Relaxed crystal structures

Ga26SbN27 (Fm-3m), relaxed in r2SCANh:
{"group": "Fm-3m", "cell": {"a": 12.718}, "sites": [["Ga", "24e", 0.3343, 0, 0], ["Ga", "32f", 0.3331, 0.3331, 0.3331], ["Ga", "48h", 0, 0.1694, 0.1694], ["Sb", "4a", 0, 0, 0], ["N", "4b", 0.5, 0.5, 0.5], ["N", "24e", 0.1727, 0, 0], ["N", "32f", 0.1667, 0.1667, 0.1667], ["N", "48i", 0.5, 0.1671, 0.1671]]}

InGa26N27 (Fm-3m), relaxed in r2SCANh:
{"group": "Fm-3m", "cell": {"a": 12.666}, "sites": [["In", "4a", 0, 0, 0], ["Ga", "24e", 0.3334, 0, 0], ["Ga", "32f", 0.3333, 0.3333, 0.3333], ["Ga", "48h", 0, 0.1681, 0.1681], ["N", "4b", 0.5, 0.5, 0.5], ["N", "24e", 0.1736, 0, 0], ["N", "32f", 0.1667, 0.1667, 0.1667], ["N", "48i", 0.5, 0.1669, 0.1669]]}

MnGa26N27 (Fm-3m), relaxed in r2SCANh:
{"group": "Fm-3m", "cell": {"a": 12.618}, "sites": [["Mn", "4a", 0, 0, 0], ["Ga", "24e", 0.3334, 0, 0], ["Ga", "32f", 0.3333, 0.3333, 0.3333], ["Ga", "48h", 0, 0.1667, 0.1667], ["N", "4b", 0.5, 0.5, 0.5], ["N", "24e", 0.1686, 0, 0], ["N", "32f", 0.1667, 0.1667, 0.1667], ["N", "48i", 0.5, 0.1668, 0.1668]]}

BiGa26N27 (Fm-3m), relaxed in r2SCANh:
{"group": "Fm-3m", "cell": {"a": 12.749}, "sites": [["Bi", "4a", 0, 0, 0], ["Ga", "24e", 0.3345, 0, 0], ["Ga", "32f", 0.3332, 0.3332, 0.3332], ["Ga", "48h", 0, 0.1698, 0.1698], ["N", "4b", 0.5, 0.5, 0.5], ["N", "24e", 0.1797, 0, 0], ["N", "32f", 0.1668, 0.1668, 0.1668], ["N", "48i", 0.5, 0.1674, 0.1674]]}

PbGa26N27 (Fm-3m), relaxed in r2SCANh:
{"group": "Fm-3m", "cell": {"a": 12.727}, "sites": [["Pb", "4a", 0, 0, 0], ["Ga", "24e", 0.3344, 0, 0], ["Ga", "32f", 0.3332, 0.3332, 0.3332], ["Ga", "48h", 0, 0.1694, 0.1694], ["N", "4b", 0.5, 0.5, 0.5], ["N", "24e", 0.1755, 0, 0], ["N", "32f", 0.1667, 0.1667, 0.1667], ["N", "48i", 0.5, 0.1669, 0.1669]]}

Ga26SnN27 (Fm-3m), relaxed in r2SCANh:
{"group": "Fm-3m", "cell": {"a": 12.692}, "sites": [["Ga", "24e", 0.3341, 0, 0], ["Ga", "32f", 0.3332, 0.3332, 0.3332], ["Ga", "48h", 0, 0.1689, 0.1689], ["Sn", "4a", 0, 0, 0], ["N", "4b", 0.5, 0.5, 0.5], ["N", "24e", 0.1693, 0, 0], ["N", "32f", 0.1665, 0.1665, 0.1665], ["N", "48i", 0.5, 0.1665, 0.1665]]}

Ga26VN27 (Fm-3m), relaxed in r2SCANh:
{"group": "Fm-3m", "cell": {"a": 12.615}, "sites": [["Ga", "24e", 0.3331, 0, 0], ["Ga", "32f", 0.3333, 0.3333, 0.3333], ["Ga", "48h", 0, 0.1668, 0.1668], ["V", "4a", 0, 0, 0], ["N", "4b", 0.5, 0.5, 0.5], ["N", "24e", 0.1681, 0, 0], ["N", "32f", 0.1666, 0.1666, 0.1666], ["N", "48i", 0.5, 0.1668, 0.1668]]}

Ga26AlN27 (Fm-3m), relaxed in r2SCANh:
{"group": "Fm-3m", "cell": {"a": 12.591}, "sites": [["Ga", "24e", 0.3331, 0, 0], ["Ga", "32f", 0.3333, 0.3333, 0.3333], ["Ga", "48h", 0, 0.1663, 0.1663], ["Al", "4a", 0, 0, 0], ["N", "4b", 0.5, 0.5, 0.5], ["N", "24e", 0.1639, 0, 0], ["N", "32f", 0.1667, 0.1667, 0.1667], ["N", "48i", 0.5, 0.1666, 0.1666]]}
